Relaxed structures: Fm-3m Pd(111) on P4/mmm TaRu(101)

10 cells of Pd(111) on 5 of TaRu(101), with [21-3] along [12-1]; the film is strained by +4.7% and +0.4% in the plane and −2.2% along its normal. The learned potential PET-MAD placed the film on the substrate, for up to three pairs of terminations. DFT then relaxed up to 6 Å on each side of the interface, with the rest of the substrate held and the rest of the film rigid, and the same atoms of each slab alone.

The interface (Pd60Ru30Ta30), relaxed in r2SCAN+rVV10:
120
Lattice="-6.0837 4.5458 0 -3.0418 -9.0917 0 0 0 38.4" pbc="T T F"
Ta -6.083 -6.053 6.935
Ta -3.041 -6.053 6.935
Ta -6.083 -1.507 6.935
Ta -3.041 -1.507 6.935
Ta -6.083 3.039 6.935
Ru -7.602 -3.776 7.146
Ru -4.56 -3.776 7.146
Ru -1.518 -3.776 7.146
Ru -4.56 0.77 7.146
Ru -1.518 0.77 7.146
Ta -3.042 -8.327 9.186
Ru -4.565 -6.051 9.199
Ta -6.084 -3.781 9.186
Ta -3.042 -3.781 9.186
Ru -7.606 -1.505 9.199
Ru -4.565 -1.505 9.199
Ru -1.523 -1.505 9.199
Ta -6.084 0.764 9.186
Ta -3.042 0.764 9.186
Ru -4.564 3.041 9.199
Ta -6.084 -6.106 11.465
Ta -3.042 -6.106 11.465
Ru -7.605 -3.833 11.465
Ru -4.563 -3.833 11.465
Ru -1.521 -3.833 11.465
Ta -6.084 -1.561 11.465
Ta -3.042 -1.56 11.465
Ru -4.563 0.712 11.465
Ru -1.521 0.712 11.465
Ta -6.084 2.985 11.465
Ta -3.039 -8.847 13.682
Ta -6.085 -4.311 13.686
Ta -3.046 -4.313 13.684
Ta -6.088 0.253 13.683
Ta -3.039 0.25 13.683
Ru -7.602 -2.057 13.849
Ru -4.562 -2.053 13.839
Ru -1.522 -2.053 13.844
Ru -4.56 -6.601 13.859
Ru -4.56 2.489 13.856
Ta -6.082 -6.619 16.017
Ta -3.028 -6.629 16.012
Ru -4.56 -4.367 16.032
Ru -7.602 -4.342 16.015
Ru -1.514 -4.349 15.998
Ta -6.067 -2.071 15.986
Ta -3.051 -2.091 15.985
Ru -4.562 0.206 16.019
Ru -1.525 0.194 16.009
Ta -6.086 2.491 16.005
Ru -1.553 -2.098 18.02
Ru -7.545 -2.017 18.037
Ru -4.558 -6.692 18.076
Ru -4.564 -2.095 18.056
Ru -4.566 2.573 18.065
Ta -3.046 -8.854 18.388
Ta -3.011 -4.419 18.391
Ta -6.063 -4.343 18.387
Ta -3.069 0.18 18.358
Ta -6.073 0.29 18.368
Pd -4.261 1.389 20.428
Pd -2.522 -6.691 20.46
Pd -5.13 -5.655 20.476
Pd -7.795 -4.9 20.469
Pd -5.772 -2.935 20.484
Pd -0.783 -2.121 20.515
Pd -3.574 -1.233 20.467
Pd -1.55 0.619 20.467
Pd -3.005 -3.837 20.724
Pd -6.501 -0.354 20.653
Pd -2.925 -8.252 22.729
Pd -2.025 -0.939 22.717
Pd -4.764 -0.035 22.745
Pd -2.63 1.804 22.715
Pd -5.321 2.693 22.749
Pd -3.537 -5.497 22.777
Pd -6.25 -4.573 22.764
Pd -1.372 -3.629 22.839
Pd -4.21 -2.718 22.818
Pd -6.954 -1.903 22.788
Pd -4.048 -7.071 24.94
Pd -0.411 -0.7 24.944
Pd -3.137 0.223 24.931
Pd -6.773 -6.151 24.956
Pd -1.926 -5.232 24.979
Pd -4.654 -4.331 24.973
Pd -7.408 -3.442 24.97
Pd -2.54 -2.488 24.968
Pd -5.295 -1.58 24.975
Pd -5.853 1.137 24.972
Pd -2.443 -6.816 27.135
Pd -5.181 -5.906 27.135
Pd -7.919 -4.997 27.135
Pd -3.052 -4.088 27.135
Pd -5.789 -3.179 27.135
Pd -0.922 -2.27 27.135
Pd -3.66 -1.361 27.135
Pd -6.398 -0.451 27.135
Pd -1.531 0.458 27.135
Pd -4.269 1.367 27.135
Pd -2.971 -8.382 29.297
Pd -3.58 -5.655 29.297
Pd -6.317 -4.745 29.297
Pd -1.451 -3.836 29.297
Pd -4.188 -2.927 29.297
Pd -6.926 -2.018 29.297
Pd -2.059 -1.109 29.297
Pd -4.796 -0.2 29.297
Pd -2.667 1.619 29.297
Pd -5.405 2.528 29.297
Pd -4.108 -7.228 31.491
Pd -1.978 -5.409 31.491
Pd -4.716 -4.5 31.491
Pd -7.454 -3.591 31.491
Pd -2.587 -2.682 31.491
Pd -5.324 -1.773 31.491
Pd -0.457 -0.863 31.491
Pd -3.195 0.046 31.491
Pd -5.933 0.955 31.491
Pd -3.803 2.773 31.491

The strained slab of Fm-3m Pd(111) alone (Pd60), relaxed in r2SCAN+rVV10:
60
Lattice="-6.0837 4.5458 0 -3.0418 -9.0917 0 0 0 24" pbc="T T F"
Pd -2.377 -6.595 6.554
Pd -5.112 -5.686 6.555
Pd -7.852 -4.774 6.554
Pd -2.983 -3.87 6.556
Pd -5.724 -2.958 6.554
Pd -0.857 -2.047 6.557
Pd -3.595 -1.142 6.556
Pd -6.331 -0.23 6.554
Pd -1.466 0.68 6.554
Pd -4.202 1.59 6.555
Pd -2.912 -8.174 8.75
Pd -6.867 -1.808 8.749
Pd -3.521 -5.447 8.751
Pd -6.256 -4.534 8.751
Pd -1.39 -3.627 8.753
Pd -4.128 -2.719 8.752
Pd -2 -0.899 8.752
Pd -4.737 0.01 8.751
Pd -2.607 1.826 8.752
Pd -5.344 2.738 8.752
Pd -4.048 -7.021 10.919
Pd -6.784 -6.11 10.918
Pd -1.92 -5.202 10.919
Pd -4.657 -4.292 10.919
Pd -7.395 -3.383 10.919
Pd -2.529 -2.473 10.92
Pd -5.268 -1.564 10.918
Pd -0.399 -0.656 10.919
Pd -3.138 0.255 10.919
Pd -5.874 1.164 10.919
Pd -2.446 -6.769 13.09
Pd -5.183 -5.859 13.09
Pd -7.921 -4.95 13.09
Pd -3.054 -4.041 13.09
Pd -5.792 -3.132 13.09
Pd -0.925 -2.223 13.09
Pd -3.662 -1.314 13.09
Pd -6.4 -0.404 13.09
Pd -1.533 0.505 13.09
Pd -4.271 1.414 13.09
Pd -2.974 -8.335 15.252
Pd -3.582 -5.608 15.252
Pd -6.32 -4.699 15.252
Pd -1.453 -3.789 15.252
Pd -4.19 -2.88 15.252
Pd -6.928 -1.971 15.252
Pd -2.061 -1.062 15.252
Pd -4.799 -0.153 15.252
Pd -2.67 1.666 15.252
Pd -5.407 2.575 15.252
Pd -4.11 -7.181 17.446
Pd -1.981 -5.362 17.446
Pd -4.718 -4.453 17.446
Pd -7.456 -3.544 17.446
Pd -2.589 -2.635 17.446
Pd -5.327 -1.726 17.446
Pd -0.46 -0.817 17.446
Pd -3.197 0.093 17.446
Pd -5.935 1.002 17.446
Pd -3.806 2.82 17.446
